Relaxed structures: Fm-3m Au(100) on Pnma SrNbO3(010)

4 cells of Au(100) on 1 of SrNbO3(010), with [01-1] along [100]; the film is strained by −2.2% and −2.4% in the plane and +3.6% along its normal. The learned potential PET-MAD placed the film on the substrate, for up to three pairs of terminations. DFT then relaxed up to 6 Å on each side of the interface, with the rest of the substrate held and the rest of the film rigid, and the same atoms of each slab alone.

The interface (Au24Nb6O18Sr6), relaxed in r2SCAN+rVV10:
54
Lattice="5.6759 0 0 0 5.6838 0 0 0 38.4" pbc="T T F"
Nb 5.648 0.024 7.431
O 1.391 1.431 7.357
O 4.231 1.425 7.36
Nb 2.81 2.834 7.431
O 1.398 4.272 7.465
O 4.234 4.267 7.463
Sr 5.636 2.855 9.251
Sr 2.797 5.68 9.252
O 5.674 0.112 9.37
O 2.835 2.727 9.368
O 1.26 4.108 11.276
O 4.098 4.42 11.273
Nb 2.837 2.849 11.376
Nb 5.674 5.68 11.377
O 1.567 1.271 11.493
O 4.404 1.574 11.494
Sr 0.05 2.851 13.408
O 2.812 3.085 13.384
O 5.656 5.445 13.384
Sr 2.886 5.68 13.408
O 1.484 1.348 15.091
O 4.321 1.499 15.081
Nb 5.648 0.022 15.452
Nb 2.811 2.826 15.451
O 1.306 4.169 15.574
O 4.143 4.363 15.563
O 0.055 0.377 17.27
O 2.915 2.472 17.268
Sr 2.692 0.029 17.71
Sr 5.524 2.825 17.713
Au 1.306 4.269 20.306
Au 4.144 4.28 20.308
Au 1.307 1.434 20.385
Au 4.144 1.432 20.388
Au 2.724 0.005 22.504
Au 5.565 0.005 22.504
Au 2.726 2.863 22.505
Au 5.563 2.862 22.503
Au 1.306 1.435 24.605
Au 4.145 1.434 24.605
Au 1.306 4.276 24.605
Au 4.145 4.277 24.605
Au 2.725 0.013 26.717
Au 5.563 0.013 26.717
Au 2.725 2.855 26.717
Au 5.563 2.855 26.717
Au 1.304 1.428 28.861
Au 4.142 1.428 28.861
Au 1.304 4.27 28.861
Au 4.142 4.27 28.861
Au 2.725 0.008 30.995
Au 5.563 0.008 30.995
Au 2.725 2.85 30.995
Au 5.563 2.85 30.995

The strained slab of Fm-3m Au(100) alone (Au24), relaxed in r2SCAN+rVV10:
24
Lattice="5.6759 0 0 0 5.6838 0 0 0 24" pbc="T T F"
Au 1.31 1.437 6.79
Au 4.148 1.437 6.79
Au 1.309 4.279 6.79
Au 4.147 4.279 6.79
Au 2.728 0.015 8.869
Au 5.566 0.015 8.869
Au 2.727 2.857 8.869
Au 5.565 2.857 8.869
Au 1.308 1.436 10.972
Au 4.146 1.436 10.972
Au 1.306 4.278 10.972
Au 4.144 4.278 10.972
Au 2.725 0.014 13.063
Au 5.563 0.014 13.063
Au 2.725 2.856 13.063
Au 5.563 2.856 13.063
Au 1.304 1.429 15.207
Au 4.142 1.429 15.207
Au 1.304 4.271 15.207
Au 4.142 4.271 15.207
Au 2.725 0.009 17.341
Au 5.563 0.009 17.341
Au 2.725 2.852 17.341
Au 5.563 2.852 17.341

The interface (Au24Nb6O18Sr6), relaxed in r2SCAN+rVV10:
54
Lattice="5.6759 0 0 0 5.6838 0 0 0 38.4" pbc="T T F"
O 0.062 0.276 7.626
O 2.923 2.554 7.626
Sr 2.696 0.089 7.785
Sr 5.523 2.749 7.787
O 1.268 4.12 9.459
O 4.104 4.405 9.464
Nb 2.821 2.851 9.611
Nb 5.66 5.675 9.611
O 1.55 1.28 9.801
O 4.391 1.563 9.81
O 2.805 3.05 11.629
O 5.65 5.47 11.63
Sr 2.918 0.006 11.684
Sr 0.081 2.835 11.687
O 1.512 1.33 13.431
O 4.349 1.5 13.427
Nb 2.854 2.842 13.692
O 1.338 4.167 13.706
O 4.176 4.346 13.699
Nb 0.016 5.667 13.693
O 0.009 0.167 15.561
O 2.853 2.672 15.568
Sr 2.852 0.025 15.854
Sr 0.014 2.765 15.861
O 1.426 4.256 17.246
O 4.276 4.255 17.245
O 1.432 1.406 17.478
O 4.259 1.406 17.483
Nb 2.861 2.802 17.901
Nb 0.024 5.559 17.913
Au 1.457 4.05 20.069
Au 4.305 4.043 20.064
Au 1.467 1.199 20.182
Au 4.305 1.194 20.186
Au 2.885 2.63 22.241
Au 0.046 2.627 22.308
Au 0.047 5.449 22.257
Au 2.885 5.452 22.311
Au 1.466 1.195 24.387
Au 4.305 1.195 24.387
Au 1.467 4.035 24.385
Au 4.304 4.035 24.385
Au 0.048 2.613 26.502
Au 2.885 2.613 26.502
Au 0.048 5.455 26.502
Au 2.885 5.455 26.502
Au 1.464 1.186 28.646
Au 4.302 1.186 28.646
Au 1.464 4.028 28.646
Au 4.302 4.028 28.646
Au 0.047 2.608 30.78
Au 2.885 2.608 30.78
Au 0.047 5.45 30.78
Au 2.885 5.45 30.78
